Relaxed structures: amorphous Si21Sb15Te64

A learned potential made each cell by melting and quenching, and DFT then relaxed it at 0 K.

A cell of the glass, with its volume free (Sb16Si22Te67), relaxed in r2SCAN+rVV10:
105
Lattice="15.5304 0 0 0 15.5304 0 0 0 15.5304" pbc="T T T"
Te 9.728 1.535 0.002
Te 13.673 9.995 0.207
Te 8.028 13.067 0.365
Te 4.279 10.855 0.607
Te 13.32 15.386 0.638
Si 7.951 0 0.929
Te 14.642 6.063 0.857
Si 12.765 7.714 0.894
Sb 2.818 13.314 0.871
Sb 13.582 3.365 0.987
Si 5.657 0.523 1.096
Te 1.348 2.212 1.189
Te 5.281 3.037 1.301
Te 8.635 5.212 1.28
Si 9.584 7.578 1.328
Sb 5.873 6.776 1.514
Te 7.616 9.098 1.636
Si 0.187 10.336 1.734
Te 2.866 6.909 1.799
Te 0.601 12.671 2.603
Te 10.982 11.787 2.817
Si 8.816 13.055 2.779
Te 11.485 3.519 2.912
Te 4.614 14.595 2.861
Te 11.43 7.73 3.032
Te 9.068 0.012 3.22
Te 15.288 8.878 3.744
Si 2.188 8.132 3.905
Te 8.301 4.846 4.002
Te 3.739 10.078 3.96
Te 0.019 4.652 4.094
Te 5.841 6.225 4.251
Te 7.039 12.143 4.391
Te 14.169 0.569 4.512
Te 3.311 2.918 4.879
Sb 13.215 3.22 5.059
Si 10.659 11.769 5.307
Te 6.425 0.679 5.825
Te 8.665 8.402 5.931
Si 8.602 10.938 5.949
Te 2.318 14.864 6.121
Te 1.908 6.954 6.163
Si 0.289 1.027 6.332
Te 12.46 10.294 6.345
Si 3.129 10.497 6.359
Te 0.623 10.986 6.395
Te 10.371 14.005 6.356
Sb 1.103 3.553 6.495
Si 4.092 1.251 6.582
Te 12.199 6.388 6.608
Te 10.647 2.45 6.857
Sb 7.585 3.101 6.925
Te 4.587 12.433 6.866
Si 10.867 8.474 7.187
Te 4.833 4.565 7.455
Te 3.787 8.395 7.593
Si 11.239 4.542 8.116
Si 8.392 11.458 8.258
Te 15.024 0.228 8.642
Sb 12.252 13.01 8.576
Si 1.571 14.339 8.582
Te 3.651 2.235 8.869
Te 7.475 13.777 8.904
Te 9.111 5.654 8.98
Te 14.561 8.168 9.021
Te 1.202 11.862 8.98
Te 6.584 9.896 9.217
Te 7.502 1.95 9.505
Te 13.29 3.875 9.482
Si 10.421 11.307 9.461
Te 10.755 8.834 9.738
Te 5.422 5.599 10.022
Sb 5.034 12.517 9.995
Te 11.105 15.311 9.992
Te 1.485 5.192 10.259
Si 14.586 5.976 10.281
Te 3.289 15.077 10.253
Si 7.525 4.251 10.445
Te 14.028 12.346 10.934
Si 9.115 14.115 10.949
Sb 7.731 8.509 11.484
Te 2.22 8.985 11.631
Si 10.004 12.055 11.63
Sb 14.851 9.189 11.663
Sb 2.498 11.82 12.066
Te 7.603 15.351 12.522
Te 15.29 0.643 12.648
Te 14.024 6.531 12.649
Sb 9.522 1.962 12.766
Te 7.806 4.204 12.928
Te 5.167 12.252 12.9
Te 2.987 3.203 12.995
Sb 1.889 5.895 13.005
Te 12.097 12.539 12.977
Te 8.615 10.607 13.134
Te 5.478 8.761 13.227
Te 4.727 6.089 13.42
Sb 12.6 0.559 13.516
Te 12.371 3.472 13.972
Te 0.815 11.977 14.277
Te 4.408 0.122 14.434
Te 10.918 7.538 14.688
Si 3.398 2.321 15.277
Sb 0.459 15.427 15.28
Sb 1.93 9.481 15.486

A cell of the glass, with its volume free (Sb14Si21Te63), relaxed in r2SCAN+rVV10:
98
Lattice="15.1751 0 0 0 15.1751 0 0 0 15.1751" pbc="T T T"
Te 10.024 5.15 0.176
Sb 13.357 10.793 0.223
Si 3.768 2.951 0.34
Si 5.704 4.288 0.416
Te 10.911 7.716 0.621
Te 6.942 8.105 1.056
Te 13.504 4.275 1.425
Te 2.85 11.641 1.515
Si 0.285 2.709 1.866
Te 11.25 14.071 2.015
Te 7.375 0.577 2.169
Te 2.532 3.724 2.421
Te 0.106 7.788 2.477
Te 14.555 12.097 2.464
Sb 9.01 5.26 2.849
Sb 8.642 13.269 2.764
Te 6.367 4.19 2.855
Te 3.735 0.321 3.263
Si 3.45 12.987 3.539
Sb 1.651 9.939 3.573
Si 12.352 12.513 3.635
Te 14.627 1.156 3.686
Te 4.01 8.254 3.655
Te 10.35 2.887 3.825
Te 10.742 10.647 4.156
Si 8.364 1.423 4.311
Te 11.95 6.771 4.374
Te 5.664 12.184 4.48
Si 1.683 0.335 4.699
Si 14.322 7.521 4.828
Si 5.089 9.813 5.277
Te 1.64 13.066 5.348
Te 9.215 14.433 5.348
Te 7.503 9.245 5.699
Te 0.576 5.691 5.856
Te 12.982 13.43 5.9
Te 6.604 2.133 6.046
Te 14.539 9.683 6.044
Te 8.801 5.154 6.186
Te 2.373 1.952 6.563
Si 11.058 6.182 6.662
Te 4.951 6.307 6.761
Sb 11.838 10.886 6.783
Sb 6.545 14.575 6.92
Te 3.426 10.227 7.182
Sb 7.763 7.276 7.798
Te 12.315 4.337 7.859
Te 11.252 0.639 7.979
Sb 0.007 1.487 8.057
Si 14.583 5.453 8.103
Te 9.08 11.992 8.146
Te 10.581 8.132 8.194
Si 4.322 8.181 8.387
Te 3.969 0.088 8.545
Sb 9.28 2.57 8.653
Te 14.371 7.797 9.03
Sb 4.485 4.558 9.051
Te 1.1 14.203 9.099
Si 9.78 14.111 9.176
Te 7.645 0.37 9.486
Te 13.874 12.63 9.484
Te 0.745 3.862 9.567
Te 6.205 9.375 9.608
Te 3.103 6.787 10.152
Te 5.315 13.189 10.221
Te 6.936 5.114 10.334
Te 2.338 10.206 10.722
Te 13.772 1.032 11.401
Te 9.839 2.746 11.442
Te 10.642 13.616 11.474
Te 3.206 2.301 11.603
Sb 6.07 7.489 11.739
Si 13.931 11.721 11.827
Si 3.875 11.923 11.828
Sb 14.284 7.636 11.87
Te 12.347 9.752 11.967
Si 11.318 0.829 12.06
Te 8.867 7.826 12.238
Te 12.396 5.622 12.498
Si 0.878 11.152 12.541
Sb 7.79 12.085 12.643
Sb 5.965 1.052 12.895
Te 2.11 13.279 13.045
Te 5.384 10.749 13.497
Si 13.747 2.208 13.623
Si 2.281 3.09 13.725
Te 1.151 5.374 13.674
Te 13.462 13.169 13.865
Te 7.354 3.344 13.972
Si 14.001 4.483 14.052
Te 7.919 14.439 14.201
Te 11.515 1.477 14.518
Te 0.638 9.602 14.525
Si 8.865 8.613 14.607
Te 9.35 11.079 14.802
Te 0.654 1.285 14.877
Te 4.917 6.654 15.057
Te 4.388 0.515 15.163

A cell of the glass, with its volume free (Sb16Si21Te65), relaxed in r2SCAN+rVV10:
102
Lattice="15.4586 0 0 0 15.4586 0 0 0 15.4586" pbc="T T T"
Te 5.404 14.036 0.08
Te 9.987 14.618 0.316
Te 7.678 10.836 0.385
Te 8.112 2.852 0.54
Sb 5.143 1.682 0.743
Sb 15.452 9.444 0.811
Te 13.54 12.135 0.806
Te 12.269 2.846 0.985
Te 7.522 7.075 1.148
Te 4.572 4.566 1.239
Te 2.214 0.941 1.372
Te 2.164 7.571 1.412
Sb 10.838 11.468 1.481
Te 0.722 3.361 1.567
Te 11.365 8.591 1.675
Te 1.501 11.537 2.289
Te 11.545 5.112 2.499
Si 14.143 2.21 2.575
Sb 14.317 5.807 2.702
Te 14.221 15.137 2.687
Sb 3.391 9.645 3.027
Te 8.508 3.41 3.202
Te 5.603 0.685 3.418
Te 14.503 8.518 3.358
Si 3.11 1.073 3.815
Sb 5.622 3.774 4.125
Te 11.063 12.475 4.138
Te 8.313 9.438 4.391
Te 8.528 13.469 4.385
Te 5.878 6.641 4.683
Si 13.585 2.835 4.795
Te 2.391 14.392 4.928
Si 15.37 14.741 4.893
Te 2.715 3.149 5.062
Te 11.211 1.985 5.231
Te 2.028 8.515 5.242
Te 14.356 5.115 5.457
Te 5.096 11.851 5.541
Si 7.61 11.482 5.683
Te 9.951 5.967 5.868
Te 14.342 12.704 5.92
Te 12.341 9.269 5.978
Si 9.958 8.484 6.057
Te 14.826 1.266 6.489
Si 7.51 5.924 6.503
Te 6.684 3.588 6.937
Sb 4.366 8.361 6.897
Sb 1.21 11.455 6.966
Si 12.256 0.964 7.284
Te 6.268 15.189 7.463
Te 3.47 5.822 7.772
Te 11.093 14.263 7.813
Te 14.919 7.623 8.043
Te 8.385 11.373 8.115
Si 9.123 8.932 8.184
Sb 4.941 12.766 8.343
Sb 12.343 10.697 8.465
Te 7.25 7.282 8.661
Te 0.476 4.01 8.838
Te 2.219 13.411 8.853
Si 1.366 6.349 9.039
Sb 15.161 10.185 9.147
Te 12.325 2.58 9.191
Te 8.409 2.74 9.331
Te 3.442 9.736 9.39
Si 6.581 0.981 9.619
Te 10.989 8.581 9.816
Te 4.193 1.585 10.15
Si 11.701 14.128 10.314
Si 11.718 0.938 11.022
Te 13.848 13.144 11.026
Te 4.254 7.696 11.133
Te 0.278 0.943 11.15
Si 0.339 3.461 11.285
Si 1.915 6.728 11.3
Te 9.807 12.779 11.537
Te 5.464 13.106 11.531
Te 7.575 15.152 11.59
Sb 8.706 6.218 11.932
Te 9.606 1.983 11.985
Te 7.482 8.748 12.348
Sb 2.58 11.392 12.307
Si 13.591 1.406 12.385
Te 2.353 4.506 12.429
Te 13.674 3.93 12.591
Te 4.306 1.541 12.915
Te 6.458 4.756 12.968
Te 0.128 10.173 12.976
Si 1.07 7.839 13.194
Te 11.134 10.733 13.153
Si 4.243 14.481 13.284
Te 1.88 13.767 13.637
Te 10.608 6.003 13.994
Si 9.05 9.6 14.087
Sb 12.235 13.628 14.171
Sb 3.509 7.724 14.297
Te 4.151 10.403 14.437
Sb 7.94 13.243 14.38
Te 14.694 6.85 14.533
Te 13.851 0.471 14.707
Si 9.67 7.814 15.445
Si 6.773 4.968 15.455

A cell of the glass, with its volume free (Sb14Si21Te63), relaxed in r2SCAN+rVV10:
98
Lattice="15.23 0 0 0 15.23 0 0 0 15.23" pbc="T T T"
Te 8.403 11.232 0.034
Te 1.068 10.493 0.14
Si 3.451 9.779 0.255
Te 12.408 10.566 0.311
Te 0.095 2.507 0.468
Sb 9.632 5.989 0.603
Si 5.994 11.641 0.701
Sb 7.581 2.146 0.763
Te 14.473 13.893 1.419
Si 5.923 13.854 1.537
Sb 1.64 0.289 1.598
Sb 1.851 6.466 1.733
Sb 12.824 0.973 1.813
Te 7.54 7.564 1.853
Te 3.554 3.012 2.042
Si 8.825 9.676 1.978
Te 11.875 6.932 2.172
Si 11.183 9.319 2.165
Te 8.344 14.527 2.17
Te 9.967 3.079 2.279
Te 0.411 8.902 2.294
Te 4.718 10.223 2.401
Si 5.885 2.53 2.807
Te 4.379 13.971 3.544
Te 15.061 4.424 3.576
Te 7.994 10.909 4.034
Te 6.82 4.398 4.235
Si 5.701 0.753 4.339
Te 3.227 6.519 4.269
Te 11.876 10.291 4.41
Te 0.489 11.922 4.38
Si 8.705 2.702 4.451
Te 11.999 15.17 4.658
Sb 8.165 0.133 4.87
Sb 2.602 2.921 4.852
Te 12.573 4.324 4.882
Te 0.579 0.943 5.074
Si 0.97 5.962 5.305
Si 9.647 9.584 5.409
Sb 1.837 9.661 5.36
Te 9.37 7.048 5.634
Te 14.761 7.96 5.714
Si 12.136 2.041 5.949
Te 4.676 1.72 6.407
Te 9.94 3.213 6.623
Si 0.648 12.553 6.819
Te 5.874 8.879 7.012
Te 6.255 12.924 7.074
Te 1.835 14.745 7.114
Te 1.376 4.678 7.459
Si 7.703 7.226 7.56
Te 13.476 12.372 7.609
Te 9.707 10.501 7.744
Te 2.143 10.911 7.945
Si 7.184 10.784 7.998
Te 13.404 1.914 8.146
Sb 13.826 4.697 8.052
Te 6.422 5.092 8.103
Te 10.313 14.234 8.74
Te 7.467 1.766 9.155
Si 6.407 13.439 9.558
Te 8.789 7.636 9.82
Te 12.712 7.924 10.054
Si 13.815 12.78 10.062
Si 8.254 14.795 10.091
Te 4.261 14.499 10.327
Si 7.017 5.941 10.461
Te 6.718 11.09 10.456
Te 0.313 14.554 10.555
Te 1.608 7.907 10.706
Te 14.41 4.486 10.944
Sb 3.156 5.525 10.9
Te 5.416 1.741 11.028
Te 11.243 1.942 11.08
Sb 11.618 13.66 11.198
Si 14.613 6.994 11.413
Te 10.481 11.119 11.546
Te 5.229 7.273 11.61
Te 14.765 10.95 11.564
Sb 11.52 4.678 11.776
Si 12.559 9.771 11.778
Te 1.995 2.115 11.99
Te 7.806 4.021 12.029
Te 8.416 14.508 12.556
Sb 14.6 1.666 13.119
Te 14.856 14.076 13.332
Te 2.432 4.476 13.403
Sb 9.929 1.697 13.593
Te 9.942 7.77 13.568
Si 12.272 8.683 13.831
Te 4.715 11.129 13.788
Te 14.238 7.074 13.938
Te 11.876 3.977 14.425
Te 2.656 14.355 14.493
Te 6.817 4.726 14.551
Te 5.327 0.094 14.823
Te 11.405 14.928 14.954
Te 3.731 7.28 15.07

A cell of the glass, with its volume free (Sb16Si21Te65), relaxed in r2SCAN+rVV10:
102
Lattice="15.2887 0 0 0 15.2887 0 0 0 15.2887" pbc="T T T"
Te 8.984 3.798 0.339
Te 4.014 13.523 0.335
Sb 8.965 13.149 0.431
Te 1.527 1.529 0.618
Te 13.183 3.71 0.637
Te 5.129 3.247 0.743
Te 10.072 9.276 0.778
Sb 11.044 1.88 0.856
Si 2.659 3.744 1.014
Te 14.044 7.47 1.036
Te 13.477 11.459 1.619
Si 12.367 9.197 1.825
Si 14.675 2.102 1.875
Si 5.11 9.778 1.971
Te 13.591 15.074 2.027
Te 6.134 7.455 2.314
Sb 2.452 12.657 2.588
Te 2.721 9.858 2.747
Te 6.549 11.54 3.075
Te 9.887 13.567 3.109
Te 1.892 4.685 3.232
Sb 9.146 8.533 3.37
Te 4.968 0.267 3.464
Te 10.807 2.285 3.703
Te 9.765 5.775 3.733
Si 11.692 15.255 3.749
Si 0.343 2.797 3.917
Te 7.331 4.379 3.918
Si 4.687 13.063 3.933
Te 14.751 11.099 4.042
Te 11.936 8.559 4.251
Si 6.347 6.573 4.72
Te 1.027 0.546 4.954
Sb 12.079 11.627 5.175
Te 13.948 4.016 5.371
Si 3.499 0.803 5.481
Te 7.991 0.185 5.704
Te 4.156 6.722 5.952
Te 4.024 3.147 6.073
Te 12.37 14.491 6.061
Te 9.009 11.469 6.199
Te 0.085 7.814 6.254
Te 5.062 12.569 6.389
Te 7.964 7.334 6.538
Te 1.153 12.458 6.911
Si 4.077 14.704 7.343
Te 11.842 6.651 7.42
Sb 7.315 2.179 7.556
Te 12.752 10.39 7.644
Sb 9.44 14.032 7.617
Te 10.805 4.093 7.728
Si 15.052 4.174 7.656
Sb 2.216 9.114 7.718
Si 5.777 7.241 7.841
Si 15.197 6.423 8.323
Sb 2.201 3.276 8.435
Si 14.659 11.746 8.561
Si 2.298 13.922 8.687
Te 0.648 0.648 8.769
Sb 8.407 10.628 8.849
Te 5.326 9.41 8.99
Te 5.325 0.766 9.074
Te 13.297 3.063 9.218
Te 7.125 13.07 9.329
Te 9.337 1.408 9.4
Te 2.206 6.763 9.367
Te 5.792 5.346 9.563
Te 9.197 7.359 9.846
Te 0.599 9.977 9.931
Te 13.931 13.715 9.92
Te 13.306 6.988 10.038
Te 10.882 11.863 10.085
Sb 9.39 4.413 10.208
Te 0.371 3.73 11.081
Si 2.503 13.379 11.06
Sb 6.692 7.501 11.245
Si 0.806 1.277 11.3
Sb 11.914 4.507 11.692
Sb 10.922 9.205 11.663
Te 4.554 12.087 11.837
Sb 0.328 12.154 12.047
Sb 9.043 12.96 12.009
Te 2.983 0.363 12.119
Te 6.633 2.675 12.219
Te 15.162 7.167 12.411
Te 3.467 5.051 12.672
Te 8.465 10.238 12.738
Te 14.141 0.672 12.782
Te 10.797 1.782 12.764
Te 11.04 6.706 13.514
Te 12.794 10.315 13.661
Si 8.532 2.09 13.815
Si 5.627 4.387 13.812
Te 7.368 6.22 13.843
Si 13.343 7.848 13.938
Te 11.146 13.511 14.068
Si 3.688 11.506 14.167
Te 15.279 13.878 14.194
Te 1.377 10.573 14.253
Te 5.295 9.62 14.725
Te 7.37 0.015 14.759
Te 2.123 5.8 14.972

A cell of the glass, with its volume free (Sb14Si21Te63), relaxed in r2SCAN+rVV10:
98
Lattice="15.1609 0 0 0 15.1609 0 0 0 15.1609" pbc="T T T"
Te 7.017 9.757 0.086
Te 5.04 2.174 0.346
Te 3.032 9.177 0.374
Si 9.384 10.302 0.896
Si 4.854 4.563 1.114
Te 9.765 7.773 1.135
Te 13.517 5.575 1.221
Si 11.893 1.852 1.281
Te 13.467 9.53 1.274
Sb 9.38 2.646 1.692
Te 0.937 12.216 1.868
Te 12.331 14.599 1.902
Si 9.843 14.075 1.989
Te 2.606 5.221 2.083
Si 12.117 7.544 2.059
Te 0.75 1.45 2.364
Si 2.238 10.145 2.536
Si 12.789 3.577 2.633
Te 6.801 5.156 2.618
Sb 5.527 8.323 2.916
Te 9.478 11.755 2.986
Te 8.483 0.546 3.371
Te 4.431 10.948 3.482
Te 4.083 14.703 3.616
Te 10.624 4.25 3.705
Si 13.978 9.523 3.747
Si 14.526 2.774 3.996
Te 1.09 8.483 4.056
Si 2.151 0.945 4.389
Te 12.241 7.853 4.587
Te 7.593 9.25 4.677
Te 13.796 11.84 4.7
Te 3.206 3.171 4.966
Te 4.29 7.217 5.33
Te 11.653 0.139 5.374
Te 0.736 4.392 5.463
Te 8.6 6.815 5.508
Sb 6.273 5.203 5.577
Si 13.843 1.314 5.692
Te 7.362 13.352 5.799
Si 5.17 14.503 5.88
Te 0.79 15.122 6.265
Sb 4.748 10.103 6.696
Te 10.326 10.385 6.847
Te 9.022 3.032 7.004
Te 5.328 1.482 7.175
Sb 13.177 10.701 7.219
Te 14.575 7.104 7.348
Te 3.751 13.005 7.425
Te 13.335 2.942 7.559
Sb 11.078 1.265 7.939
Te 2.151 9.971 7.906
Sb 2.105 7.192 8.04
Sb 7.401 15.077 8.351
Te 11.278 6.315 8.483
Te 13.347 13.21 8.518
Sb 8.076 7.836 8.834
Te 9.345 12.101 8.812
Te 6.334 5.521 8.894
Te 5.663 9.233 9.208
Si 8.172 3.802 9.263
Te 5.566 13.208 9.52
Te 2.661 4.064 9.979
Si 11.545 12.359 10.038
Si 10.017 4.941 10.177
Sb 13.602 6.518 10.16
Te 14.485 9.465 10.528
Te 14.928 0.879 10.565
Te 7.321 1.98 10.744
Te 11.565 3.067 10.76
Te 11.768 9.957 10.795
Te 1.472 12.615 10.844
Te 2.128 6.66 10.857
Sb 0.218 3.576 11.298
Te 3.834 0.544 11.581
Te 8.342 8.185 11.684
Te 11.312 14.142 11.834
Te 7.56 12.265 12.017
Si 1.513 14.885 11.957
Si 9.883 6.233 12.104
Te 4.399 10.273 12.323
Te 12.218 6.859 12.775
Sb 9.99 2.263 12.949
Sb 4.083 3.041 12.936
Si 2.154 11.307 12.894
Te 0.5 9.406 13.154
Si 9.598 12.995 13.332
Te 8.829 4.739 13.839
Si 5.906 11.6 13.847
Te 1.399 3.345 13.879
Te 12.636 2.224 14.09
Te 4.954 6.089 14.219
Te 0.699 14.647 14.324
Te 11.003 11.204 14.352
Sb 2.183 6.435 14.745
Si 2.207 12.691 14.832
Te 8.551 14.548 15.022
Te 4.655 13.381 15.123
